Relaxed structures from a DFT study of the etch step HCl(g) → Cl (on 1 Ti) + H (on 1 O) (HCl splitting its H-Cl bond, starting over Ti and O) on bare anatase TiO2(101)

They can include metastable forms and reference structures, such as a clean host or a free molecule. Learned potentials proposed many of the starting structures, and made any amorphous part.

A slab (ClHO96Ti48), relaxed in r2SCAN+rVV10 with the first 36 atoms held:
146
Lattice="11.3252 0 0 0 10.2475 0 0 0 27.5" pbc="T T F"
O 3.773 1.525 6
O 7.548 1.525 6
O 11.323 1.525 6
O 1.885 6.649 6
O 5.661 6.649 6
O 9.436 6.649 6
O 1.886 3.627 6.66
O 5.661 3.627 6.66
O 9.436 3.627 6.66
O 3.773 8.751 6.66
O 7.548 8.751 6.66
O 11.323 8.751 6.66
Ti 3.774 3.12 6.878
Ti 7.549 3.12 6.878
Ti 11.324 3.12 6.878
Ti 1.886 8.243 6.878
Ti 5.661 8.243 6.878
Ti 9.436 8.243 6.878
Ti 3.773 0.345 7.408
Ti 7.548 0.345 7.408
Ti 11.323 0.345 7.408
O 3.773 5.083 7.402
O 7.548 5.083 7.402
O 11.323 5.083 7.402
Ti 1.885 5.469 7.408
Ti 5.66 5.469 7.408
Ti 9.435 5.469 7.408
O 1.886 10.207 7.402
O 5.661 10.207 7.402
O 9.436 10.207 7.402
O 3.773 2.171 8.378
O 7.549 2.171 8.378
O 11.324 2.171 8.378
O 1.886 7.295 8.378
O 5.661 7.295 8.378
O 9.436 7.295 8.378
O 3.774 10.166 9.45
O 7.549 10.165 9.45
O 1.886 5.036 9.457
O 5.66 5.038 9.452
O 9.437 5.038 9.453
O 11.323 10.166 9.45
Ti -0.001 1.67 10.321
Ti 3.773 1.673 10.318
Ti 7.549 1.67 10.321
Ti 1.885 6.783 10.322
Ti 5.663 6.791 10.321
Ti 9.437 6.79 10.322
O 1.886 2.07 10.372
O 5.66 2.07 10.37
O 9.436 2.071 10.371
O 3.773 7.19 10.371
O 7.549 7.192 10.369
O 11.324 7.189 10.372
O 7.548 3.564 10.949
O 1.886 8.687 10.935
O 5.661 8.688 10.938
O 9.437 8.688 10.939
O -0.001 3.564 10.951
O 3.773 3.563 10.951
Ti 1.885 3.948 11.009
Ti 5.661 3.952 10.994
Ti 9.437 3.951 10.996
Ti 0 9.072 10.989
Ti 3.77 9.068 10.983
Ti 7.549 9.073 10.988
O 0.002 0.61 11.844
O 3.77 0.609 11.844
O 7.548 0.609 11.842
O 5.662 5.732 11.844
O 9.435 5.732 11.845
O 1.885 5.728 11.85
O 3.769 8.65 12.949
O 1.886 3.518 12.985
O 5.658 3.528 12.965
O 9.441 3.528 12.966
O 0.003 8.652 12.952
O 7.549 8.653 12.955
Ti 3.771 0.199 13.792
Ti 7.548 0.192 13.807
Ti 11.324 0.191 13.808
Ti 1.883 5.294 13.823
Ti 5.666 5.31 13.817
Ti 9.436 5.309 13.819
O 1.887 0.575 13.874
O 5.659 0.581 13.857
O 9.437 0.581 13.856
O -0.001 5.693 13.862
O 3.772 5.694 13.858
O 7.549 5.694 13.863
O 7.549 2.071 14.431
O 1.887 7.189 14.436
O 5.662 7.192 14.424
O 9.435 7.192 14.428
O 0 2.064 14.457
O 3.773 2.063 14.46
Ti 1.883 2.464 14.538
Ti 5.66 2.471 14.491
Ti 9.435 2.468 14.493
Ti -0.001 7.59 14.475
Ti 3.771 7.58 14.462
Ti 7.549 7.597 14.48
O 3.784 9.34 15.332
O 7.548 9.349 15.343
O 11.312 9.345 15.338
O 1.886 4.226 15.372
O 5.653 4.231 15.357
O 9.435 4.228 15.358
O 5.691 1.991 16.433
O 9.421 1.981 16.435
O 3.792 7.098 16.423
O 7.545 7.099 16.43
O 11.321 7.098 16.419
O 1.877 1.978 16.489
Ti 3.772 8.968 17.313
O 1.885 9.343 17.333
Ti 1.883 3.793 17.423
Ti 5.652 3.817 17.405
Ti 9.434 3.811 17.404
O 3.768 4.216 17.408
O 7.54 4.204 17.405
O 11.322 4.194 17.409
Ti 0 8.941 17.372
Ti 7.553 8.927 17.391
O 5.667 9.315 17.375
O 9.434 9.322 17.371
Ti 5.676 1.034 17.926
Ti 9.433 1.03 17.934
Ti 3.761 6.177 17.935
Ti 7.544 6.157 17.934
Ti 11.324 6.162 17.925
Ti 1.882 1.018 18.028
O 3.795 0.535 18.081
O 11.31 0.528 18.143
O 7.551 0.518 18.166
O 1.882 5.662 18.158
O 5.649 5.668 18.166
O 9.434 5.656 18.152
O 5.649 2.631 18.805
O 9.431 2.632 18.808
O 0.011 7.768 18.786
O 3.692 7.808 18.797
O 7.552 7.759 18.804
O 1.891 2.647 18.851
H 2.738 8.862 19.908
Cl 2.103 9.864 20.496

A slab (ClHO96Ti48), relaxed in r2SCAN+rVV10 with the first 36 atoms held:
146
Lattice="11.3252 0 0 0 10.2475 0 0 0 27.5" pbc="T T F"
O 3.773 1.525 6
O 7.548 1.525 6
O 11.323 1.525 6
O 1.885 6.649 6
O 5.661 6.649 6
O 9.436 6.649 6
O 1.886 3.627 6.66
O 5.661 3.627 6.66
O 9.436 3.627 6.66
O 3.773 8.751 6.66
O 7.548 8.751 6.66
O 11.323 8.751 6.66
Ti 3.774 3.12 6.878
Ti 7.549 3.12 6.878
Ti 11.324 3.12 6.878
Ti 1.886 8.243 6.878
Ti 5.661 8.243 6.878
Ti 9.436 8.243 6.878
Ti 3.773 0.345 7.408
Ti 7.548 0.345 7.408
Ti 11.323 0.345 7.408
O 3.773 5.083 7.402
O 7.548 5.083 7.402
O 11.323 5.083 7.402
Ti 1.885 5.469 7.408
Ti 5.66 5.469 7.408
Ti 9.435 5.469 7.408
O 1.886 10.207 7.402
O 5.661 10.207 7.402
O 9.436 10.207 7.402
O 3.773 2.171 8.378
O 7.549 2.171 8.378
O 11.324 2.171 8.378
O 1.886 7.295 8.378
O 5.661 7.295 8.378
O 9.436 7.295 8.378
O 7.548 10.164 9.45
O 1.886 5.038 9.454
O 5.661 5.039 9.451
O 9.437 5.039 9.451
O 3.773 10.164 9.451
O 11.323 10.165 9.451
Ti -0.001 1.669 10.321
Ti 3.773 1.67 10.322
Ti 7.548 1.669 10.321
Ti 1.886 6.788 10.322
Ti 5.661 6.793 10.322
Ti 9.436 6.793 10.322
O 1.886 2.069 10.371
O 5.661 2.07 10.37
O 9.436 2.069 10.37
O 3.773 7.192 10.371
O 7.549 7.193 10.37
O 11.324 7.192 10.371
O -0.001 3.564 10.945
O 3.773 3.564 10.946
O 7.549 3.564 10.946
O 1.886 8.688 10.94
O 5.661 8.688 10.941
O 9.437 8.689 10.941
Ti 1.886 3.949 10.999
Ti 5.661 3.951 10.991
Ti 9.436 3.951 10.991
Ti 0 9.074 10.99
Ti 3.773 9.073 10.989
Ti 7.548 9.073 10.988
O 0 0.608 11.845
O 3.771 0.608 11.845
O 7.548 0.607 11.843
O 1.885 5.729 11.847
O 5.662 5.732 11.844
O 9.436 5.732 11.844
O 1.887 3.521 12.972
O 5.656 3.527 12.96
O 9.441 3.527 12.96
O 7.548 8.649 12.957
O 0 8.65 12.957
O 3.772 8.65 12.957
Ti 0 0.187 13.812
Ti 3.773 0.186 13.812
Ti 7.548 0.185 13.81
Ti 1.886 5.3 13.817
Ti 5.662 5.309 13.814
Ti 9.437 5.309 13.814
O 1.886 0.573 13.866
O 5.66 0.573 13.86
O 9.437 0.573 13.86
O -0.001 5.693 13.86
O 3.772 5.693 13.86
O 7.549 5.695 13.86
O -0.001 2.062 14.45
O 3.774 2.063 14.449
O 7.548 2.069 14.423
O 1.886 7.188 14.432
O 5.661 7.189 14.434
O 9.436 7.19 14.434
Ti 1.886 2.463 14.51
Ti 5.661 2.467 14.483
Ti 9.435 2.466 14.483
Ti 0 7.587 14.478
Ti 3.772 7.587 14.478
Ti 7.549 7.592 14.482
O 0 9.341 15.347
O 3.773 9.341 15.347
O 7.548 9.344 15.348
O 1.887 4.221 15.361
O 5.66 4.223 15.352
O 9.436 4.223 15.352
O 5.684 1.975 16.426
O 9.412 1.976 16.426
O 0 7.092 16.427
O 3.772 7.091 16.427
O 7.547 7.09 16.43
O 1.887 1.969 16.461
Ti 1.885 3.795 17.405
Ti 5.659 3.8 17.395
Ti 9.438 3.8 17.395
O 3.773 4.19 17.394
O 7.548 4.189 17.397
O 11.324 4.189 17.396
Ti 3.776 8.929 17.381
Ti 7.549 8.915 17.394
Ti 11.321 8.929 17.38
O 1.886 9.321 17.39
O 5.665 9.306 17.382
O 9.432 9.306 17.381
Ti 5.669 1.021 17.921
Ti 9.428 1.021 17.921
Ti 7.548 6.143 17.93
Ti 0 6.152 17.931
Ti 3.772 6.151 17.93
Ti 1.886 1.008 17.975
O 3.79 0.527 18.112
O 11.308 0.527 18.111
O 7.549 0.508 18.162
O 1.886 5.642 18.164
O 5.659 5.642 18.155
O 9.438 5.642 18.155
O 1.885 2.64 18.83
O 5.654 2.619 18.803
O 9.444 2.619 18.803
O 7.548 7.742 18.806
O 0.001 7.755 18.799
O 3.77 7.755 18.799
Cl 1.885 0.149 20.705
H 1.885 1.428 20.863

A slab (ClHO96Ti48), relaxed in r2SCAN+rVV10 with the first 36 atoms held:
146
Lattice="11.3252 0 0 0 10.2475 0 0 0 27.5" pbc="T T F"
O 3.773 1.525 6
O 7.548 1.525 6
O 11.323 1.525 6
O 1.885 6.649 6
O 5.661 6.649 6
O 9.436 6.649 6
O 1.886 3.627 6.66
O 5.661 3.627 6.66
O 9.436 3.627 6.66
O 3.773 8.751 6.66
O 7.548 8.751 6.66
O 11.323 8.751 6.66
Ti 3.774 3.12 6.878
Ti 7.549 3.12 6.878
Ti 11.324 3.12 6.878
Ti 1.886 8.243 6.878
Ti 5.661 8.243 6.878
Ti 9.436 8.243 6.878
Ti 3.773 0.345 7.408
Ti 7.548 0.345 7.408
Ti 11.323 0.345 7.408
O 3.773 5.083 7.402
O 7.548 5.083 7.402
O 11.323 5.083 7.402
Ti 1.885 5.469 7.408
Ti 5.66 5.469 7.408
Ti 9.435 5.469 7.408
O 1.886 10.207 7.402
O 5.661 10.207 7.402
O 9.436 10.207 7.402
O 3.773 2.171 8.378
O 7.549 2.171 8.378
O 11.324 2.171 8.378
O 1.886 7.295 8.378
O 5.661 7.295 8.378
O 9.436 7.295 8.378
O 7.548 10.164 9.45
O 1.886 5.038 9.454
O 5.66 5.039 9.451
O 9.436 5.039 9.451
O 3.773 10.164 9.451
O 11.324 10.164 9.451
Ti -0.001 1.669 10.322
Ti 3.773 1.669 10.322
Ti 7.549 1.669 10.321
Ti 1.886 6.787 10.322
Ti 5.661 6.792 10.322
Ti 9.436 6.792 10.322
O 1.886 2.068 10.372
O 5.661 2.069 10.371
O 9.436 2.069 10.371
O -0.001 7.191 10.371
O 3.773 7.191 10.371
O 7.549 7.192 10.37
O -0.001 3.564 10.946
O 3.773 3.564 10.946
O 7.548 3.564 10.946
O 1.886 8.687 10.941
O 5.661 8.688 10.941
O 9.436 8.688 10.941
Ti 1.886 3.948 10.999
Ti 5.661 3.951 10.991
Ti 9.436 3.951 10.991
Ti 0 9.073 10.989
Ti 3.772 9.073 10.989
Ti 7.548 9.073 10.988
O 0 0.608 11.845
O 3.772 0.608 11.845
O 7.549 0.606 11.843
O 1.886 5.728 11.847
O 5.661 5.731 11.844
O 9.436 5.731 11.844
O 1.886 3.519 12.973
O 5.657 3.526 12.96
O 9.44 3.526 12.96
O -0.001 8.649 12.956
O 3.772 8.649 12.957
O 7.548 8.649 12.957
Ti -0.001 0.186 13.811
Ti 3.772 0.186 13.811
Ti 7.549 0.184 13.81
Ti 1.886 5.299 13.817
Ti 5.661 5.308 13.814
Ti 9.436 5.308 13.815
O 1.886 0.572 13.867
O 5.66 0.572 13.86
O 9.437 0.572 13.86
O -0.001 5.692 13.86
O 3.773 5.691 13.861
O 7.549 5.693 13.861
O 7.548 2.067 14.424
O 11.324 2.061 14.45
O 1.886 7.187 14.433
O 5.661 7.188 14.433
O 9.436 7.188 14.433
O 3.773 2.062 14.45
Ti 1.886 2.462 14.511
Ti 5.662 2.466 14.483
Ti 9.435 2.466 14.483
Ti 0 7.586 14.477
Ti 3.771 7.587 14.478
Ti 7.548 7.59 14.481
O 3.773 9.34 15.347
O 7.548 9.342 15.348
O 11.324 9.339 15.346
O 1.886 4.22 15.362
O 5.66 4.222 15.353
O 9.437 4.222 15.353
O 5.684 1.974 16.427
O 9.413 1.974 16.426
O -0.001 7.09 16.425
O 3.773 7.091 16.426
O 7.549 7.089 16.429
O 1.885 1.967 16.463
Ti 1.887 3.793 17.404
Ti 5.66 3.798 17.395
Ti 9.438 3.798 17.396
O -0.001 4.188 17.396
O 3.773 4.188 17.395
O 7.549 4.187 17.397
Ti 3.776 8.928 17.38
Ti 7.549 8.914 17.394
Ti 11.321 8.927 17.378
O 1.886 9.32 17.388
O 5.665 9.305 17.381
O 9.432 9.305 17.381
Ti 5.668 1.019 17.921
Ti 9.428 1.019 17.921
Ti 7.549 6.141 17.929
Ti 0 6.15 17.929
Ti 3.772 6.15 17.929
Ti 1.885 1.008 17.979
O 3.789 0.526 18.112
O 11.307 0.525 18.113
O 7.549 0.507 18.163
O 1.886 5.643 18.159
O 5.66 5.641 18.155
O 9.438 5.641 18.156
O 1.888 2.638 18.831
O 5.654 2.617 18.803
O 9.442 2.617 18.803
O 7.549 7.741 18.805
O 0.004 7.754 18.797
O 3.769 7.754 18.797
Cl 1.891 0.115 20.692
H 1.938 1.381 20.917
